Relaxed surfaces of HfRuTe4 (Pnma)

Miller indices refer to the conventional cell with roughly a = 24.9 Å, b = 4.0 Å, c = 6.5 Å. A slab's termination, or an adsorbate's site, needn't be the most stable one. Unless it was free, the lattice is the bulk crystal's, which may come from another functional.

A (100) slab (4 Hf, 4 Ru and 16 Te atoms), relaxed in r2SCAN+rVV10:
24
Lattice="4.0473 0 0 0 6.6517 0 0 0 38.5835" pbc="T T F"
Te 3.035 3.89 7.335
Hf 1.012 3.942 9.202
Te 1.012 6.399 10.426
Te 3.035 2.794 10.997
Ru 3.035 0.422 12.159
Te 3.035 4.654 13.23
Te 1.012 1.29 13.592
Ru 1.012 3.727 14.655
Te 1.012 6.097 15.929
Te 3.035 2.865 16.171
Hf 3.035 0.578 17.745
Te 1.012 1.813 19.326
Te 3.035 4.839 19.258
Hf 1.012 6.074 20.838
Te 1.012 3.787 22.412
Te 3.035 0.555 22.654
Ru 3.035 2.924 23.929
Te 3.035 5.362 24.992
Te 1.012 1.997 25.354
Ru 1.012 6.229 26.425
Te 1.012 3.858 27.586
Te 3.035 0.252 28.157
Hf 3.035 2.709 29.381
Te 1.012 2.761 31.248

A (100) slab (4 Hf, 4 Ru and 16 Te atoms), relaxed in r2SCAN+rVV10 with the first 15 atoms held:
24
Lattice="4.0473 0 0 0 6.6517 0 0 0 38.7896" pbc="T T F"
Hf 1.012 3.893 12.421
Te 1.012 6.19 13.988
Te 3.035 2.77 14.241
Ru 3.035 0.391 15.517
Te 3.035 4.623 16.574
Te 1.012 1.297 16.935
Ru 1.012 3.717 17.992
Te 1.012 6.095 19.268
Te 3.035 2.864 19.521
Hf 3.035 0.567 21.088
Te 3.035 4.838 22.615
Te 1.012 1.813 22.662
Hf 1.012 6.085 24.19
Te 1.012 3.788 25.756
Te 3.035 0.556 26.01
Te 1.012 3.862 7.385
Hf 3.035 3.2 9.168
Te 1.012 1.685 10.643
Te 3.035 5.308 10.941
Ru 3.035 2.929 27.305
Te 3.035 5.334 28.352
Te 1.012 2.034 28.786
Ru 1.012 6.338 29.709
Te 3.035 6.174 31.364
